Relaxed structures from a DFT study of anatase TiO2; (001) film at +2% biaxial strain

They can include metastable forms, forms that only their symmetry keeps from distorting, and reference structures, such as a clean host or a free molecule. Many lattices were held, and may come from another functional. Learned potentials proposed many of the starting structures, and made any amorphous part.

A crystal, started in the anatase structure (TiO2), loosely relaxed in PBEsol while clamped as a (001) film:
{"group": "I4_1/amd", "origin": 2, "cell": {"a": 3.845, "c": 9.288}, "sites": [["O", "8e", 0, 0.25, 0.1639], ["Ti", "4b", 0, 0.25, 0.375]]}

A crystal, started in the anatase structure (TiO2), relaxed in LDA while clamped as a (001) film:
{"group": "I4_1/amd", "origin": 2, "cell": {"a": 3.817, "c": 9.193}, "sites": [["O", "8e", 0, 0.25, 0.1632], ["Ti", "4b", 0, 0.25, 0.375]]}
